Relaxed structures from a DFT study of these cases:
- a 2-atom Bi cluster on Ru(0001)
- a single Bi adatom on Ru(0001)
- a 3-atom Bi cluster on Ru(0001)
- a 4-atom Bi cluster on Ru(0001)
- a 5-atom Bi cluster on Ru(0001)
- a 6-atom Bi cluster on Ru(0001)

They can include metastable forms and reference structures, such as a clean host or a free molecule. Learned potentials proposed many of the starting structures, and made any amorphous part.

A slab (BiRu64), relaxed in r2SCAN+rVV10 with the first 32 atoms held:
65
Lattice="10.7864 0 0 5.3932 9.3413 0 0 0 24.9" pbc="T T F"
Ru 0 0 2
Ru 2.697 0 2
Ru 5.393 0 2
Ru 8.09 0 2
Ru 1.348 2.335 2
Ru 4.045 2.335 2
Ru 6.742 2.335 2
Ru 9.438 2.335 2
Ru 2.697 4.671 2
Ru 5.393 4.671 2
Ru 8.09 4.671 2
Ru 10.786 4.671 2
Ru 4.045 7.006 2
Ru 6.742 7.006 2
Ru 9.438 7.006 2
Ru 12.135 7.006 2
Ru 2.697 1.557 4.127
Ru 5.393 1.557 4.127
Ru 8.09 1.557 4.127
Ru 10.786 1.557 4.127
Ru 4.045 3.892 4.127
Ru 6.742 3.892 4.127
Ru 9.438 3.892 4.127
Ru 12.135 3.892 4.127
Ru 5.393 6.228 4.127
Ru 8.09 6.228 4.127
Ru 10.786 6.228 4.127
Ru 13.483 6.228 4.127
Ru 6.742 8.563 4.127
Ru 9.438 8.563 4.127
Ru 12.135 8.563 4.127
Ru 14.831 8.563 4.127
Ru 0.003 0.002 6.248
Ru 8.092 0.002 6.249
Ru 6.747 2.339 6.243
Ru 12.135 2.339 6.242
Ru 5.399 4.673 6.242
Ru 13.482 4.673 6.242
Ru 4.047 7.007 6.249
Ru 8.093 9.34 6.243
Ru 10.788 9.34 6.242
Ru 4.048 2.337 6.251
Ru 9.441 2.338 6.253
Ru 8.1 4.677 6.255
Ru 10.782 4.677 6.255
Ru 6.745 7.008 6.253
Ru 9.441 6.999 6.255
Ru 12.137 7.007 6.253
Ru 2.636 1.522 8.328
Ru 5.459 1.522 8.328
Ru 8.088 1.559 8.308
Ru 10.793 1.558 8.308
Ru 6.752 3.898 8.308
Ru 9.44 3.885 8.308
Ru 12.129 3.898 8.307
Ru 4.047 3.967 8.328
Ru 5.394 6.225 8.308
Ru 8.084 6.233 8.308
Ru 10.796 6.233 8.308
Ru 13.488 6.225 8.308
Ru 6.746 8.569 8.309
Ru 9.44 8.555 8.307
Ru 12.135 8.568 8.309
Ru 14.834 8.564 8.305
Bi 4.049 2.338 10.52

A slab (BiRu64), relaxed in r2SCAN+rVV10 with the first 32 atoms held:
65
Lattice="10.7864 0 0 5.3932 9.3413 0 0 0 24.9" pbc="T T F"
Ru 0 0 2
Ru 2.697 0 2
Ru 5.393 0 2
Ru 8.09 0 2
Ru 1.348 2.335 2
Ru 4.045 2.335 2
Ru 6.742 2.335 2
Ru 9.438 2.335 2
Ru 2.697 4.671 2
Ru 5.393 4.671 2
Ru 8.09 4.671 2
Ru 10.786 4.671 2
Ru 4.045 7.006 2
Ru 6.742 7.006 2
Ru 9.438 7.006 2
Ru 12.135 7.006 2
Ru 2.697 1.557 4.127
Ru 5.393 1.557 4.127
Ru 8.09 1.557 4.127
Ru 10.786 1.557 4.127
Ru 4.045 3.892 4.127
Ru 6.742 3.892 4.127
Ru 9.438 3.892 4.127
Ru 12.135 3.892 4.127
Ru 5.393 6.228 4.127
Ru 8.09 6.228 4.127
Ru 10.786 6.228 4.127
Ru 13.483 6.228 4.127
Ru 6.742 8.563 4.127
Ru 9.438 8.563 4.127
Ru 12.135 8.563 4.127
Ru 14.831 8.563 4.127
Ru 2.699 0.002 6.248
Ru 6.743 2.336 6.243
Ru 9.442 2.336 6.244
Ru 5.388 4.677 6.228
Ru 8.092 4.674 6.243
Ru 10.798 4.677 6.229
Ru 13.486 9.334 6.229
Ru 1.354 2.338 6.255
Ru 4.044 2.339 6.255
Ru 2.699 4.671 6.254
Ru 4.048 7.008 6.254
Ru 6.742 7.01 6.255
Ru 9.443 7.01 6.255
Ru 12.136 7.008 6.254
Ru 5.396 9.34 6.255
Ru 10.789 9.34 6.255
Ru 8.092 1.544 8.323
Ru 2.699 1.557 8.309
Ru 5.388 1.554 8.313
Ru 10.796 1.554 8.313
Ru 4.044 3.893 8.305
Ru 6.731 3.901 8.323
Ru 9.453 3.901 8.322
Ru 12.14 3.893 8.305
Ru 5.394 6.232 8.305
Ru 8.092 6.237 8.313
Ru 10.789 6.232 8.305
Ru 13.485 6.229 8.304
Ru 6.745 8.565 8.309
Ru 9.44 8.565 8.309
Ru 12.135 8.563 8.305
Ru 14.836 8.562 8.305
Bi 8.092 3.115 10.564

A slab (BiRu64), relaxed in RPBE with the first 32 atoms held:
65
Lattice="10.9376 0 0 5.4688 9.4723 0 0 0 25.2491" pbc="T T F"
Ru 0 0 2.028
Ru 2.735 0 2.028
Ru 5.469 0 2.028
Ru 8.203 0 2.028
Ru 1.367 2.368 2.028
Ru 4.102 2.368 2.028
Ru 6.837 2.368 2.028
Ru 9.57 2.368 2.028
Ru 2.735 4.737 2.028
Ru 5.469 4.737 2.028
Ru 8.203 4.737 2.028
Ru 10.937 4.737 2.028
Ru 4.102 7.104 2.028
Ru 6.836 7.104 2.028
Ru 9.57 7.104 2.028
Ru 12.305 7.104 2.028
Ru 2.735 1.579 4.185
Ru 5.469 1.579 4.185
Ru 8.203 1.579 4.185
Ru 10.937 1.579 4.185
Ru 4.102 3.947 4.185
Ru 6.836 3.947 4.185
Ru 9.57 3.947 4.185
Ru 12.305 3.947 4.185
Ru 5.469 6.315 4.185
Ru 8.203 6.315 4.185
Ru 10.937 6.315 4.185
Ru 13.672 6.315 4.185
Ru 6.837 8.683 4.185
Ru 9.57 8.683 4.185
Ru 12.305 8.683 4.185
Ru 15.039 8.683 4.185
Ru 0.003 0.002 6.335
Ru 8.205 0.002 6.335
Ru 4.104 2.37 6.338
Ru 6.841 2.372 6.329
Ru 9.573 2.37 6.339
Ru 12.305 2.372 6.329
Ru 5.475 4.739 6.329
Ru 8.213 4.742 6.342
Ru 10.933 4.742 6.342
Ru 13.672 4.739 6.329
Ru 4.104 7.105 6.335
Ru 6.839 7.106 6.339
Ru 9.573 7.097 6.342
Ru 12.307 7.106 6.34
Ru 8.207 9.471 6.329
Ru 10.939 9.471 6.329
Ru 2.673 1.543 8.441
Ru 5.536 1.543 8.441
Ru 8.201 1.58 8.421
Ru 10.945 1.58 8.421
Ru 9.572 3.94 8.421
Ru 4.104 4.023 8.441
Ru 6.846 3.953 8.421
Ru 12.299 3.953 8.42
Ru 5.469 6.312 8.421
Ru 8.198 6.321 8.421
Ru 10.947 6.321 8.421
Ru 13.677 6.312 8.421
Ru 6.841 8.689 8.422
Ru 9.573 8.675 8.42
Ru 12.305 8.689 8.422
Ru 15.042 8.684 8.418
Bi 4.105 2.371 10.664

A slab (BiRu64), relaxed in PBEsol with the first 32 atoms held:
65
Lattice="10.7644 0 0 5.3822 9.3222 0 0 0 24.8492" pbc="T T F"
Ru 0 0 1.996
Ru 2.692 0 1.996
Ru 5.382 0 1.996
Ru 8.073 0 1.996
Ru 1.345 2.33 1.996
Ru 4.037 2.33 1.996
Ru 6.728 2.33 1.996
Ru 9.419 2.33 1.996
Ru 2.692 4.662 1.996
Ru 5.382 4.662 1.996
Ru 8.073 4.662 1.996
Ru 10.764 4.662 1.996
Ru 4.037 6.992 1.996
Ru 6.728 6.992 1.996
Ru 9.419 6.992 1.996
Ru 12.11 6.992 1.996
Ru 2.692 1.554 4.119
Ru 5.382 1.554 4.119
Ru 8.073 1.554 4.119
Ru 10.764 1.554 4.119
Ru 4.037 3.884 4.119
Ru 6.728 3.884 4.119
Ru 9.419 3.884 4.119
Ru 12.11 3.884 4.119
Ru 5.382 6.215 4.119
Ru 8.073 6.215 4.119
Ru 10.764 6.215 4.119
Ru 13.456 6.215 4.119
Ru 6.728 8.546 4.119
Ru 9.419 8.546 4.119
Ru 12.11 8.546 4.119
Ru 14.801 8.546 4.119
Ru 0.003 0.002 6.236
Ru 8.075 0.002 6.236
Ru 4.039 2.332 6.239
Ru 6.733 2.335 6.23
Ru 9.422 2.333 6.24
Ru 12.11 2.335 6.23
Ru 5.388 4.664 6.23
Ru 8.083 4.667 6.243
Ru 10.759 4.667 6.242
Ru 13.455 4.664 6.23
Ru 4.039 6.993 6.236
Ru 6.731 6.993 6.24
Ru 9.421 6.985 6.243
Ru 12.112 6.993 6.24
Ru 8.077 9.321 6.23
Ru 10.766 9.321 6.23
Ru 2.631 1.519 8.313
Ru 5.448 1.519 8.313
Ru 8.071 1.555 8.293
Ru 10.771 1.555 8.293
Ru 6.738 3.89 8.293
Ru 9.421 3.877 8.293
Ru 12.104 3.89 8.292
Ru 4.039 3.959 8.313
Ru 5.383 6.212 8.293
Ru 8.068 6.221 8.293
Ru 10.774 6.221 8.293
Ru 13.46 6.212 8.293
Ru 9.421 8.538 8.292
Ru 14.803 8.547 8.29
Ru 6.732 8.551 8.294
Ru 12.11 8.551 8.294
Bi 4.04 2.333 10.5

A slab (Bi2Ru64), relaxed in r2SCAN+rVV10 with the first 32 atoms held:
66
Lattice="10.7864 0 0 5.3932 9.3413 0 0 0 24.9" pbc="T T F"
Ru 0 0 2
Ru 2.697 0 2
Ru 5.393 0 2
Ru 8.09 0 2
Ru 1.348 2.335 2
Ru 4.045 2.335 2
Ru 6.742 2.335 2
Ru 9.438 2.335 2
Ru 2.697 4.671 2
Ru 5.393 4.671 2
Ru 8.09 4.671 2
Ru 10.786 4.671 2
Ru 4.045 7.006 2
Ru 6.742 7.006 2
Ru 9.438 7.006 2
Ru 12.135 7.006 2
Ru 2.697 1.557 4.127
Ru 5.393 1.557 4.127
Ru 8.09 1.557 4.127
Ru 10.786 1.557 4.127
Ru 4.045 3.892 4.127
Ru 6.742 3.892 4.127
Ru 9.438 3.892 4.127
Ru 12.135 3.892 4.127
Ru 5.393 6.228 4.127
Ru 8.09 6.228 4.127
Ru 10.786 6.228 4.127
Ru 13.483 6.228 4.127
Ru 6.742 8.563 4.127
Ru 9.438 8.563 4.127
Ru 12.135 8.563 4.127
Ru 14.831 8.563 4.127
Ru 2.704 0.002 6.249
Ru 10.785 0.001 6.249
Ru 1.351 2.339 6.243
Ru 4.056 2.34 6.23
Ru 9.433 2.34 6.23
Ru 5.396 4.671 6.246
Ru 8.092 4.671 6.246
Ru 6.744 6.993 6.238
Ru 9.444 7.01 6.238
Ru 14.831 7.01 6.238
Ru 5.4 0.007 6.255
Ru 8.089 0.007 6.255
Ru 6.744 2.328 6.259
Ru 2.701 4.672 6.252
Ru 10.787 4.673 6.252
Ru 12.137 7.007 6.251
Ru 2.718 1.561 8.32
Ru 5.392 1.561 8.306
Ru 8.096 1.56 8.306
Ru 10.77 1.561 8.32
Ru 4.048 3.9 8.305
Ru 6.744 3.885 8.305
Ru 9.439 3.9 8.304
Ru 12.137 3.91 8.308
Ru 5.331 6.199 8.33
Ru 8.158 6.199 8.33
Ru 10.786 6.226 8.306
Ru 13.489 6.227 8.306
Ru 6.744 8.59 8.343
Ru 9.465 8.563 8.312
Ru 12.137 8.56 8.303
Ru 14.809 8.562 8.311
Bi 1.351 0.912 10.592
Bi 6.745 6.825 10.562

A slab (Bi2Ru64), relaxed in r2SCAN+rVV10 with the first 32 atoms held:
66
Lattice="10.7864 0 0 5.3932 9.3413 0 0 0 24.9" pbc="T T F"
Ru 0 0 2
Ru 2.697 0 2
Ru 5.393 0 2
Ru 8.09 0 2
Ru 1.348 2.335 2
Ru 4.045 2.335 2
Ru 6.742 2.335 2
Ru 9.438 2.335 2
Ru 2.697 4.671 2
Ru 5.393 4.671 2
Ru 8.09 4.671 2
Ru 10.786 4.671 2
Ru 4.045 7.006 2
Ru 6.742 7.006 2
Ru 9.438 7.006 2
Ru 12.135 7.006 2
Ru 2.697 1.557 4.127
Ru 5.393 1.557 4.127
Ru 8.09 1.557 4.127
Ru 10.786 1.557 4.127
Ru 4.045 3.892 4.127
Ru 6.742 3.892 4.127
Ru 9.438 3.892 4.127
Ru 12.135 3.892 4.127
Ru 5.393 6.228 4.127
Ru 8.09 6.228 4.127
Ru 10.786 6.228 4.127
Ru 13.483 6.228 4.127
Ru 6.742 8.563 4.127
Ru 9.438 8.563 4.127
Ru 12.135 8.563 4.127
Ru 14.831 8.563 4.127
Ru 2.705 0.003 6.232
Ru 10.783 0.001 6.245
Ru 1.349 2.336 6.242
Ru 6.744 2.329 6.246
Ru 9.437 2.332 6.245
Ru 5.389 4.669 6.214
Ru 10.794 4.678 6.231
Ru 14.827 7.011 6.247
Ru 5.398 0 6.258
Ru 4.046 2.335 6.251
Ru 2.697 4.671 6.251
Ru 8.087 4.667 6.252
Ru 6.737 7.005 6.253
Ru 9.434 7.004 6.26
Ru 12.137 7.01 6.258
Ru 13.476 9.338 6.259
Ru 2.698 1.559 8.301
Ru 5.381 1.556 8.307
Ru 8.095 1.554 8.31
Ru 10.785 1.555 8.306
Ru 4.06 3.901 8.299
Ru 6.689 3.855 8.333
Ru 9.507 3.87 8.312
Ru 12.137 3.893 8.301
Ru 5.336 6.202 8.335
Ru 10.798 6.236 8.308
Ru 13.478 6.219 8.307
Ru 6.756 8.633 8.311
Ru 9.451 8.57 8.308
Ru 12.127 8.557 8.309
Ru 14.831 8.57 8.309
Ru 8.102 6.232 8.373
Bi 8.15 4.352 10.58
Bi 6.518 7.208 10.579

A slab (Bi2Ru64), relaxed in RPBE with the first 32 atoms held:
66
Lattice="10.9376 0 0 5.4688 9.4723 0 0 0 25.2491" pbc="T T F"
Ru 0 0 2.028
Ru 2.735 0 2.028
Ru 5.469 0 2.028
Ru 8.203 0 2.028
Ru 1.367 2.368 2.028
Ru 4.102 2.368 2.028
Ru 6.837 2.368 2.028
Ru 9.57 2.368 2.028
Ru 2.735 4.737 2.028
Ru 5.469 4.737 2.028
Ru 8.203 4.737 2.028
Ru 10.937 4.737 2.028
Ru 4.102 7.104 2.028
Ru 6.836 7.104 2.028
Ru 9.57 7.104 2.028
Ru 12.305 7.104 2.028
Ru 2.735 1.579 4.185
Ru 5.469 1.579 4.185
Ru 8.203 1.579 4.185
Ru 10.937 1.579 4.185
Ru 4.102 3.947 4.185
Ru 6.836 3.947 4.185
Ru 9.57 3.947 4.185
Ru 12.305 3.947 4.185
Ru 5.469 6.315 4.185
Ru 8.203 6.315 4.185
Ru 10.937 6.315 4.185
Ru 13.672 6.315 4.185
Ru 6.837 8.683 4.185
Ru 9.57 8.683 4.185
Ru 12.305 8.683 4.185
Ru 15.039 8.683 4.185
Ru 5.471 0.004 6.341
Ru 8.199 0.004 6.342
Ru 4.108 2.37 6.318
Ru 6.835 2.358 6.345
Ru 9.562 2.37 6.318
Ru 12.304 2.37 6.329
Ru 2.736 4.736 6.338
Ru 5.468 4.735 6.333
Ru 8.202 4.735 6.333
Ru 10.935 4.736 6.338
Ru 6.835 7.089 6.323
Ru 9.572 7.106 6.325
Ru 12.304 7.103 6.338
Ru 15.035 7.106 6.325
Ru 8.207 9.471 6.337
Ru 16.401 9.471 6.337
Ru 2.75 1.579 8.435
Ru 5.464 1.58 8.417
Ru 8.207 1.58 8.417
Ru 10.92 1.579 8.435
Ru 6.835 3.936 8.417
Ru 4.102 3.953 8.415
Ru 9.569 3.953 8.415
Ru 12.304 3.964 8.42
Ru 5.403 6.284 8.444
Ru 8.267 6.284 8.445
Ru 10.932 6.311 8.418
Ru 13.676 6.311 8.418
Ru 9.596 8.68 8.425
Ru 12.304 8.679 8.415
Ru 15.012 8.68 8.425
Ru 6.835 8.709 8.459
Bi 1.366 0.919 10.746
Bi 6.835 6.915 10.716

A slab (Bi2Ru64), relaxed in PBEsol with the first 32 atoms held:
66
Lattice="10.7644 0 0 5.3822 9.3222 0 0 0 24.8492" pbc="T T F"
Ru 0 0 1.996
Ru 2.692 0 1.996
Ru 5.382 0 1.996
Ru 8.073 0 1.996
Ru 1.345 2.33 1.996
Ru 4.037 2.33 1.996
Ru 6.728 2.33 1.996
Ru 9.419 2.33 1.996
Ru 2.692 4.662 1.996
Ru 5.382 4.662 1.996
Ru 8.073 4.662 1.996
Ru 10.764 4.662 1.996
Ru 4.037 6.992 1.996
Ru 6.728 6.992 1.996
Ru 9.419 6.992 1.996
Ru 12.11 6.992 1.996
Ru 2.692 1.554 4.119
Ru 5.382 1.554 4.119
Ru 8.073 1.554 4.119
Ru 10.764 1.554 4.119
Ru 4.037 3.884 4.119
Ru 6.728 3.884 4.119
Ru 9.419 3.884 4.119
Ru 12.11 3.884 4.119
Ru 5.382 6.215 4.119
Ru 8.073 6.215 4.119
Ru 10.764 6.215 4.119
Ru 13.456 6.215 4.119
Ru 6.728 8.546 4.119
Ru 9.419 8.546 4.119
Ru 12.11 8.546 4.119
Ru 14.801 8.546 4.119
Ru 2.699 0.002 6.237
Ru 5.389 0.007 6.242
Ru 8.072 0.007 6.242
Ru 10.762 0.001 6.237
Ru 1.348 2.334 6.23
Ru 4.047 2.335 6.218
Ru 6.73 2.324 6.247
Ru 9.414 2.335 6.218
Ru 2.696 4.663 6.239
Ru 5.385 4.662 6.234
Ru 8.075 4.662 6.233
Ru 10.765 4.663 6.239
Ru 6.73 6.979 6.225
Ru 9.425 6.996 6.226
Ru 12.113 6.992 6.239
Ru 14.801 6.995 6.225
Ru 2.713 1.558 8.305
Ru 5.381 1.557 8.291
Ru 8.08 1.557 8.291
Ru 10.748 1.558 8.306
Ru 4.04 3.892 8.29
Ru 6.73 3.877 8.29
Ru 9.42 3.892 8.289
Ru 12.112 3.902 8.293
Ru 5.32 6.186 8.315
Ru 8.141 6.186 8.315
Ru 10.764 6.214 8.291
Ru 13.461 6.214 8.291
Ru 9.446 8.545 8.296
Ru 12.112 8.543 8.289
Ru 14.778 8.545 8.296
Ru 6.731 8.573 8.328
Bi 6.731 6.811 10.543
Bi 1.348 0.911 10.572

A slab (Bi3Ru64), relaxed in r2SCAN+rVV10 with the first 32 atoms held:
67
Lattice="10.7864 0 0 5.3932 9.3413 0 0 0 24.9" pbc="T T F"
Ru 0 0 2
Ru 2.697 0 2
Ru 5.393 0 2
Ru 8.09 0 2
Ru 1.348 2.335 2
Ru 4.045 2.335 2
Ru 6.742 2.335 2
Ru 9.438 2.335 2
Ru 2.697 4.671 2
Ru 5.393 4.671 2
Ru 8.09 4.671 2
Ru 10.786 4.671 2
Ru 4.045 7.006 2
Ru 6.742 7.006 2
Ru 9.438 7.006 2
Ru 12.135 7.006 2
Ru 2.697 1.557 4.127
Ru 5.393 1.557 4.127
Ru 8.09 1.557 4.127
Ru 10.786 1.557 4.127
Ru 4.045 3.892 4.127
Ru 6.742 3.892 4.127
Ru 9.438 3.892 4.127
Ru 12.135 3.892 4.127
Ru 5.393 6.228 4.127
Ru 8.09 6.228 4.127
Ru 10.786 6.228 4.127
Ru 13.483 6.228 4.127
Ru 6.742 8.563 4.127
Ru 9.438 8.563 4.127
Ru 12.135 8.563 4.127
Ru 14.831 8.563 4.127
Ru 1.353 2.333 6.249
Ru 4.043 2.331 6.236
Ru 6.744 2.331 6.236
Ru 9.433 2.333 6.25
Ru 2.707 4.677 6.24
Ru 5.393 4.67 6.239
Ru 8.079 4.677 6.24
Ru 6.745 7.009 6.248
Ru 9.44 7.008 6.235
Ru 12.132 7.008 6.235
Ru 14.828 7.009 6.248
Ru 5.393 9.335 6.232
Ru 5.393 0.001 6.251
Ru 10.787 4.674 6.262
Ru 8.087 9.336 6.253
Ru 13.486 9.336 6.253
Ru 2.714 1.535 8.308
Ru 8.073 1.535 8.308
Ru 10.787 1.537 8.312
Ru 5.393 1.567 8.3
Ru 4.094 3.85 8.332
Ru 6.692 3.85 8.332
Ru 9.455 3.878 8.35
Ru 12.118 3.878 8.349
Ru 5.393 6.233 8.306
Ru 8.098 6.298 8.325
Ru 10.787 6.261 8.306
Ru 13.475 6.298 8.324
Ru 6.742 8.562 8.302
Ru 9.438 8.56 8.3
Ru 12.135 8.56 8.3
Ru 14.831 8.562 8.302
Bi 10.787 2.955 10.624
Bi 2.887 4.795 10.565
Bi 7.9 4.795 10.565

A slab (Bi3Ru64), relaxed in r2SCAN+rVV10 with the first 32 atoms held:
67
Lattice="10.7864 0 0 5.3932 9.3413 0 0 0 24.9" pbc="T T F"
Ru 0 0 2
Ru 2.697 0 2
Ru 5.393 0 2
Ru 8.09 0 2
Ru 1.348 2.335 2
Ru 4.045 2.335 2
Ru 6.742 2.335 2
Ru 9.438 2.335 2
Ru 2.697 4.671 2
Ru 5.393 4.671 2
Ru 8.09 4.671 2
Ru 10.786 4.671 2
Ru 4.045 7.006 2
Ru 6.742 7.006 2
Ru 9.438 7.006 2
Ru 12.135 7.006 2
Ru 2.697 1.557 4.127
Ru 5.393 1.557 4.127
Ru 8.09 1.557 4.127
Ru 10.786 1.557 4.127
Ru 4.045 3.892 4.127
Ru 6.742 3.892 4.127
Ru 9.438 3.892 4.127
Ru 12.135 3.892 4.127
Ru 5.393 6.228 4.127
Ru 8.09 6.228 4.127
Ru 10.786 6.228 4.127
Ru 13.483 6.228 4.127
Ru 6.742 8.563 4.127
Ru 9.438 8.563 4.127
Ru 12.135 8.563 4.127
Ru 14.831 8.563 4.127
Ru 5.387 0.005 6.227
Ru 8.094 0.003 6.249
Ru 1.351 2.335 6.25
Ru 4.046 2.336 6.243
Ru 9.44 2.334 6.249
Ru 2.711 4.665 6.228
Ru 5.396 4.675 6.242
Ru 8.085 4.677 6.228
Ru 10.787 4.677 6.248
Ru 4.049 7.008 6.25
Ru 12.131 7.006 6.248
Ru 5.404 9.338 6.205
Ru 6.742 2.338 6.252
Ru 6.749 7.013 6.258
Ru 9.437 7.009 6.255
Ru 8.09 9.336 6.258
Ru 2.713 1.538 8.309
Ru 10.795 1.54 8.317
Ru 5.394 1.565 8.3
Ru 8.078 1.566 8.315
Ru 4.101 3.862 8.323
Ru 6.737 3.892 8.3
Ru 9.424 3.911 8.317
Ru 12.112 3.885 8.346
Ru 5.42 6.226 8.309
Ru 8.091 6.23 8.302
Ru 10.758 6.246 8.32
Ru 13.48 6.255 8.347
Ru 6.742 8.565 8.303
Ru 9.439 8.564 8.302
Ru 12.113 8.569 8.317
Ru 14.853 8.568 8.317
Bi 10.633 3.026 10.589
Bi 2.863 4.577 10.608
Bi 13.484 7.966 10.589

A slab (Bi3Ru64), relaxed in RPBE with the first 32 atoms held:
67
Lattice="10.9376 0 0 5.4688 9.4723 0 0 0 25.2491" pbc="T T F"
Ru 0 0 2.028
Ru 2.735 0 2.028
Ru 5.469 0 2.028
Ru 8.203 0 2.028
Ru 1.367 2.368 2.028
Ru 4.102 2.368 2.028
Ru 6.837 2.368 2.028
Ru 9.57 2.368 2.028
Ru 2.735 4.737 2.028
Ru 5.469 4.737 2.028
Ru 8.203 4.737 2.028
Ru 10.937 4.737 2.028
Ru 4.102 7.104 2.028
Ru 6.836 7.104 2.028
Ru 9.57 7.104 2.028
Ru 12.305 7.104 2.028
Ru 2.735 1.579 4.185
Ru 5.469 1.579 4.185
Ru 8.203 1.579 4.185
Ru 10.937 1.579 4.185
Ru 4.102 3.947 4.185
Ru 6.836 3.947 4.185
Ru 9.57 3.947 4.185
Ru 12.305 3.947 4.185
Ru 5.469 6.315 4.185
Ru 8.203 6.315 4.185
Ru 10.937 6.315 4.185
Ru 13.672 6.315 4.185
Ru 6.837 8.683 4.185
Ru 9.57 8.683 4.185
Ru 12.305 8.683 4.185
Ru 15.039 8.683 4.185
Ru 5.469 0.001 6.337
Ru 1.372 2.365 6.337
Ru 4.099 2.364 6.323
Ru 6.839 2.364 6.322
Ru 9.565 2.365 6.337
Ru 2.745 4.742 6.326
Ru 5.469 4.735 6.326
Ru 8.193 4.742 6.326
Ru 6.839 7.107 6.334
Ru 9.573 7.106 6.322
Ru 12.302 7.106 6.322
Ru 15.036 7.107 6.334
Ru 5.469 9.466 6.319
Ru 8.201 9.467 6.338
Ru 13.675 9.467 6.338
Ru 10.938 4.74 6.351
Ru 2.752 1.555 8.421
Ru 5.469 1.59 8.411
Ru 8.185 1.555 8.421
Ru 10.938 1.56 8.425
Ru 4.151 3.906 8.446
Ru 6.787 3.906 8.446
Ru 5.469 6.322 8.418
Ru 8.211 6.383 8.438
Ru 10.938 6.351 8.42
Ru 13.665 6.383 8.438
Ru 6.837 8.682 8.414
Ru 9.57 8.68 8.411
Ru 12.305 8.68 8.411
Ru 15.039 8.681 8.414
Ru 9.587 3.932 8.467
Ru 12.288 3.932 8.467
Bi 2.927 4.862 10.719
Bi 8.011 4.862 10.719
Bi 10.938 2.991 10.781

A slab (Bi3Ru64), relaxed in PBEsol with the first 32 atoms held:
67
Lattice="10.7644 0 0 5.3822 9.3222 0 0 0 24.8492" pbc="T T F"
Ru 0 0 1.996
Ru 2.692 0 1.996
Ru 5.382 0 1.996
Ru 8.073 0 1.996
Ru 1.345 2.33 1.996
Ru 4.037 2.33 1.996
Ru 6.728 2.33 1.996
Ru 9.419 2.33 1.996
Ru 2.692 4.662 1.996
Ru 5.382 4.662 1.996
Ru 8.073 4.662 1.996
Ru 10.764 4.662 1.996
Ru 4.037 6.992 1.996
Ru 6.728 6.992 1.996
Ru 9.419 6.992 1.996
Ru 12.11 6.992 1.996
Ru 2.692 1.554 4.119
Ru 5.382 1.554 4.119
Ru 8.073 1.554 4.119
Ru 10.764 1.554 4.119
Ru 4.037 3.884 4.119
Ru 6.728 3.884 4.119
Ru 9.419 3.884 4.119
Ru 12.11 3.884 4.119
Ru 5.382 6.215 4.119
Ru 8.073 6.215 4.119
Ru 10.764 6.215 4.119
Ru 13.456 6.215 4.119
Ru 6.728 8.546 4.119
Ru 9.419 8.546 4.119
Ru 12.11 8.546 4.119
Ru 14.801 8.546 4.119
Ru 5.382 0.001 6.239
Ru 1.35 2.328 6.237
Ru 4.034 2.326 6.224
Ru 6.73 2.326 6.224
Ru 9.414 2.328 6.237
Ru 2.702 4.667 6.227
Ru 5.382 4.66 6.227
Ru 8.063 4.667 6.227
Ru 10.765 4.665 6.249
Ru 6.731 6.995 6.236
Ru 9.421 6.993 6.223
Ru 12.108 6.993 6.222
Ru 14.798 6.995 6.236
Ru 5.382 9.316 6.219
Ru 8.071 9.317 6.24
Ru 13.458 9.317 6.24
Ru 2.708 1.531 8.293
Ru 8.056 1.531 8.293
Ru 10.765 1.533 8.297
Ru 5.382 1.564 8.285
Ru 4.086 3.842 8.317
Ru 6.679 3.842 8.317
Ru 9.435 3.87 8.335
Ru 12.094 3.87 8.334
Ru 5.382 6.221 8.291
Ru 10.765 6.249 8.291
Ru 8.081 6.285 8.31
Ru 13.448 6.285 8.309
Ru 6.728 8.544 8.287
Ru 9.419 8.543 8.285
Ru 12.11 8.543 8.285
Ru 14.801 8.544 8.287
Bi 2.881 4.785 10.546
Bi 7.884 4.785 10.546
Bi 10.765 2.949 10.604

A slab (Bi4Ru64), relaxed in r2SCAN+rVV10 with the first 32 atoms held:
68
Lattice="10.7864 0 0 5.3932 9.3413 0 0 0 24.9" pbc="T T F"
Ru 0 0 2
Ru 2.697 0 2
Ru 5.393 0 2
Ru 8.09 0 2
Ru 1.348 2.335 2
Ru 4.045 2.335 2
Ru 6.742 2.335 2
Ru 9.438 2.335 2
Ru 2.697 4.671 2
Ru 5.393 4.671 2
Ru 8.09 4.671 2
Ru 10.786 4.671 2
Ru 4.045 7.006 2
Ru 6.742 7.006 2
Ru 9.438 7.006 2
Ru 12.135 7.006 2
Ru 2.697 1.557 4.127
Ru 5.393 1.557 4.127
Ru 8.09 1.557 4.127
Ru 10.786 1.557 4.127
Ru 4.045 3.892 4.127
Ru 6.742 3.892 4.127
Ru 9.438 3.892 4.127
Ru 12.135 3.892 4.127
Ru 5.393 6.228 4.127
Ru 8.09 6.228 4.127
Ru 10.786 6.228 4.127
Ru 13.483 6.228 4.127
Ru 6.742 8.563 4.127
Ru 9.438 8.563 4.127
Ru 12.135 8.563 4.127
Ru 14.831 8.563 4.127
Ru 5.397 0.004 6.235
Ru 10.781 0.006 6.235
Ru 6.736 2.335 6.246
Ru 9.439 2.339 6.25
Ru 5.389 4.684 6.231
Ru 10.787 4.679 6.208
Ru 6.742 7.003 6.234
Ru 9.441 7.004 6.25
Ru 14.826 7.003 6.24
Ru 8.09 9.329 6.235
Ru 13.481 9.332 6.229
Ru 4.048 2.333 6.264
Ru 12.128 2.333 6.256
Ru 2.698 4.674 6.25
Ru 8.089 4.667 6.254
Ru 12.127 7.007 6.256
Ru 5.407 1.529 8.315
Ru 8.078 1.53 8.307
Ru 10.769 1.546 8.318
Ru 2.692 1.567 8.348
Ru 6.761 3.874 8.347
Ru 9.454 3.91 8.316
Ru 12.116 3.902 8.307
Ru 8.097 6.242 8.313
Ru 10.787 6.227 8.3
Ru 5.389 6.279 8.321
Ru 13.471 6.253 8.306
Ru 6.677 8.542 8.32
Ru 9.508 8.531 8.322
Ru 12.13 8.562 8.297
Ru 14.842 8.556 8.291
Ru 4.027 3.881 8.36
Bi 8.252 3.005 10.587
Bi 2.515 3.162 10.621
Bi 5.44 4.891 10.615
Bi 8.09 9.071 10.562
